Relaxed structures: AgAlS2

A uniaxial stress strained AgAlS2 along [001]. Positive strain is tensile. Indices refer to the conventional cell of the ordered crystal (Pna21). On the hexagonal axes of the simpler crystal in which Al and Ag aren't told apart, [001] is of the type <0001>. The atoms and the rest of the lattice relaxed, so that the only stress is the imposed one.

AgAlS2 (Pna21), relaxed in HSE06:
{"group": "Pna2_1", "cell": {"a": 6.627, "b": 8.033, "c": 6.459}, "sites": [["Ag", "4a", 0.0867, 0.1244, 0.0012], ["Al", "4a", 0.0691, 0.6257, 0.0076], ["S", "4a", 0.055, 0.6053, 0.6578], ["S", "4a", 0.1034, 0.1449, 0.6066]]}

AgAlS2 (Pna21), relaxed in PBEsol:
{"group": "Pna2_1", "cell": {"a": 6.577, "b": 7.866, "c": 6.411}, "sites": [["Ag", "4a", 0.0908, 0.1262, 0.9984], ["Al", "4a", 0.0715, 0.6259, 0.0085], ["S", "4a", 0.0592, 0.6101, 0.6552], ["S", "4a", 0.0987, 0.1385, 0.6111]]}

AgAlS2 (Pna21), relaxed in r2SCAN+SOC:
{"group": "Pna2_1", "cell": {"a": 6.597, "b": 8.003, "c": 6.455}, "sites": [["Ag", "4a", 0.0854, 0.126, 0.9998], ["Al", "4a", 0.0702, 0.6255, 0.0079], ["S", "4a", 0.0565, 0.6055, 0.6581], ["S", "4a", 0.1013, 0.1436, 0.6074]]}

AgAlS2 (Pna21), relaxed in HSE12s:
{"group": "Pna2_1", "cell": {"a": 6.621, "b": 8.05, "c": 6.451}, "sites": [["Ag", "4a", 0.0857, 0.1237, 0.0023], ["Al", "4a", 0.0686, 0.6257, 0.0072], ["S", "4a", 0.0541, 0.6044, 0.658], ["S", "4a", 0.1045, 0.1463, 0.6057]]}

AgAlS2 (Pna21), -1.5% uniaxial strain along [001], relaxed in HSE06:
{"group": "Pna2_1", "cell": {"a": 6.656, "b": 8.076, "c": 6.362}, "sites": [["Ag", "4a", 0.0855, 0.121, 0.0061], ["Al", "4a", 0.0689, 0.6262, 0.0073], ["S", "4a", 0.0544, 0.6058, 0.6536], ["S", "4a", 0.1048, 0.1463, 0.6062]]}

AgAlS2 (Pna21), -1.5% uniaxial strain along [001], relaxed in PBEsol:
{"group": "Pna2_1", "cell": {"a": 6.61, "b": 7.91, "c": 6.315}, "sites": [["Ag", "4a", 0.0901, 0.123, 0.0034], ["Al", "4a", 0.0714, 0.6265, 0.0084], ["S", "4a", 0.0582, 0.6105, 0.6511], ["S", "4a", 0.0999, 0.1399, 0.6103]]}

AgAlS2 (Pna21), -1.5% uniaxial strain along [001], relaxed in r2SCAN:
{"group": "Pna2_1", "cell": {"a": 6.629, "b": 8.05, "c": 6.359}, "sites": [["Ag", "4a", 0.0833, 0.1212, 0.0055], ["Al", "4a", 0.0694, 0.6259, 0.007], ["S", "4a", 0.0557, 0.6064, 0.6533], ["S", "4a", 0.1037, 0.1458, 0.6073]]}

AgAlS2 (Pna21), -1.5% uniaxial strain along [001], relaxed in r2SCAN+SOC:
{"group": "Pna2_1", "cell": {"a": 6.629, "b": 8.047, "c": 6.359}, "sites": [["Ag", "4a", 0.0835, 0.1213, 0.0054], ["Al", "4a", 0.0695, 0.6259, 0.0071], ["S", "4a", 0.0557, 0.6064, 0.6533], ["S", "4a", 0.1036, 0.1457, 0.6074]]}

AgAlS2 (Pna21), -1.5% uniaxial strain along [001], relaxed in HSE12s:
{"group": "Pna2_1", "cell": {"a": 6.648, "b": 8.094, "c": 6.354}, "sites": [["Ag", "4a", 0.0843, 0.1205, 0.007], ["Al", "4a", 0.0684, 0.6262, 0.007], ["S", "4a", 0.0536, 0.6049, 0.6538], ["S", "4a", 0.1058, 0.1476, 0.6054]]}

AgAlS2 (Pna21), +1.5% uniaxial strain along [001], relaxed in HSE06:
{"group": "Pna2_1", "cell": {"a": 6.599, "b": 7.992, "c": 6.556}, "sites": [["Ag", "4a", 0.0881, 0.1273, 0.9969], ["Al", "4a", 0.0692, 0.6251, 0.0078], ["S", "4a", 0.0555, 0.6049, 0.6616], ["S", "4a", 0.1023, 0.1438, 0.607]]}

AgAlS2 (Pna21), +1.5% uniaxial strain along [001], relaxed in PBEsol:
{"group": "Pna2_1", "cell": {"a": 6.545, "b": 7.824, "c": 6.507}, "sites": [["Ag", "4a", 0.0915, 0.129, 0.9937], ["Al", "4a", 0.0714, 0.6251, 0.0086], ["S", "4a", 0.0601, 0.6099, 0.659], ["S", "4a", 0.0977, 0.1375, 0.6119]]}

AgAlS2 (Pna21), +1.5% uniaxial strain along [001], relaxed in r2SCAN:
{"group": "Pna2_1", "cell": {"a": 6.565, "b": 7.962, "c": 6.553}, "sites": [["Ag", "4a", 0.0869, 0.13, 0.9948], ["Al", "4a", 0.0705, 0.625, 0.0084], ["S", "4a", 0.0571, 0.6049, 0.6624], ["S", "4a", 0.0995, 0.142, 0.6076]]}

AgAlS2 (Pna21), +1.5% uniaxial strain along [001], relaxed in r2SCAN+SOC:
{"group": "Pna2_1", "cell": {"a": 6.564, "b": 7.959, "c": 6.552}, "sites": [["Ag", "4a", 0.0871, 0.13, 0.9947], ["Al", "4a", 0.0705, 0.625, 0.0084], ["S", "4a", 0.0571, 0.605, 0.6624], ["S", "4a", 0.0995, 0.1419, 0.6077]]}

AgAlS2 (Pna21), +1.5% uniaxial strain along [001], relaxed in HSE12s:
{"group": "Pna2_1", "cell": {"a": 6.594, "b": 8.008, "c": 6.547}, "sites": [["Ag", "4a", 0.0869, 0.1265, 0.998], ["Al", "4a", 0.0687, 0.6251, 0.0074], ["S", "4a", 0.0546, 0.604, 0.6618], ["S", "4a", 0.1033, 0.1451, 0.6061]]}

AgAlS2 (Pna21), +3% uniaxial strain along [001], relaxed in HSE06:
{"group": "Pna2_1", "cell": {"a": 6.572, "b": 7.95, "c": 6.652}, "sites": [["Ag", "4a", 0.089, 0.1297, 0.9929], ["Al", "4a", 0.0691, 0.6244, 0.0079], ["S", "4a", 0.0561, 0.6048, 0.665], ["S", "4a", 0.1015, 0.1428, 0.6074]]}

AgAlS2 (Pna21), +3% uniaxial strain along [001], relaxed in PBEsol:
{"group": "Pna2_1", "cell": {"a": 6.513, "b": 7.78, "c": 6.603}, "sites": [["Ag", "4a", 0.0918, 0.1311, 0.9896], ["Al", "4a", 0.071, 0.6242, 0.0086], ["S", "4a", 0.0611, 0.61, 0.6623], ["S", "4a", 0.097, 0.1366, 0.6127]]}

AgAlS2 (Pna21), +3% uniaxial strain along [001], relaxed in r2SCAN:
{"group": "Pna2_1", "cell": {"a": 6.534, "b": 7.918, "c": 6.65}, "sites": [["Ag", "4a", 0.0882, 0.1333, 0.9902], ["Al", "4a", 0.0705, 0.6243, 0.0088], ["S", "4a", 0.0578, 0.6046, 0.6662], ["S", "4a", 0.0982, 0.1407, 0.608]]}

AgAlS2 (Pna21), +3% uniaxial strain along [001], relaxed in r2SCAN+SOC:
{"group": "Pna2_1", "cell": {"a": 6.534, "b": 7.915, "c": 6.649}, "sites": [["Ag", "4a", 0.0883, 0.1333, 0.9901], ["Al", "4a", 0.0705, 0.6243, 0.0088], ["S", "4a", 0.0578, 0.6047, 0.6662], ["S", "4a", 0.0982, 0.1406, 0.6081]]}

AgAlS2 (Pna21), +3% uniaxial strain along [001], relaxed in HSE12s:
{"group": "Pna2_1", "cell": {"a": 6.568, "b": 7.967, "c": 6.644}, "sites": [["Ag", "4a", 0.088, 0.1289, 0.994], ["Al", "4a", 0.0687, 0.6245, 0.0075], ["S", "4a", 0.0551, 0.6038, 0.6652], ["S", "4a", 0.1025, 0.1441, 0.6064]]}

AgAlS2 (Pna21), +3% uniaxial strain along [001], other dimensions held, relaxed in HSE06:
{"group": "Pna2_1", "cell": {"a": 6.627, "b": 8.033, "c": 6.652}, "sites": [["Ag", "4a", 0.0889, 0.1283, 0.9952], ["Al", "4a", 0.0686, 0.6248, 0.0077], ["S", "4a", 0.055, 0.6041, 0.6638], ["S", "4a", 0.103, 0.1443, 0.6064]]}

AgAlS2 (Pna21), +3% uniaxial strain along [001], other dimensions held, relaxed in PBEsol:
{"group": "Pna2_1", "cell": {"a": 6.577, "b": 7.866, "c": 6.603}, "sites": [["Ag", "4a", 0.0914, 0.1294, 0.9925], ["Al", "4a", 0.0707, 0.6246, 0.0083], ["S", "4a", 0.0602, 0.6095, 0.6605], ["S", "4a", 0.0985, 0.1382, 0.6119]]}

AgAlS2 (Pna21), +3% uniaxial strain along [001], other dimensions held, relaxed in r2SCAN:
{"group": "Pna2_1", "cell": {"a": 6.597, "b": 8.006, "c": 6.65}, "sites": [["Ag", "4a", 0.0878, 0.131, 0.9932], ["Al", "4a", 0.0698, 0.6246, 0.0083], ["S", "4a", 0.0566, 0.6042, 0.6645], ["S", "4a", 0.1003, 0.1426, 0.6072]]}

AgAlS2 (Pna21), +3% uniaxial strain along [001], other dimensions held, relaxed in r2SCAN+SOC:
{"group": "Pna2_1", "cell": {"a": 6.596, "b": 8.003, "c": 6.649}, "sites": [["Ag", "4a", 0.0879, 0.131, 0.9931], ["Al", "4a", 0.0699, 0.6246, 0.0084], ["S", "4a", 0.0566, 0.6043, 0.6645], ["S", "4a", 0.1002, 0.1425, 0.6073]]}

AgAlS2 (Pna21), +3% uniaxial strain along [001], other dimensions held, relaxed in HSE12s:
{"group": "Pna2_1", "cell": {"a": 6.62, "b": 8.051, "c": 6.644}, "sites": [["Ag", "4a", 0.0878, 0.1276, 0.9964], ["Al", "4a", 0.0682, 0.6248, 0.0073], ["S", "4a", 0.0541, 0.6031, 0.664], ["S", "4a", 0.104, 0.1457, 0.6054]]}
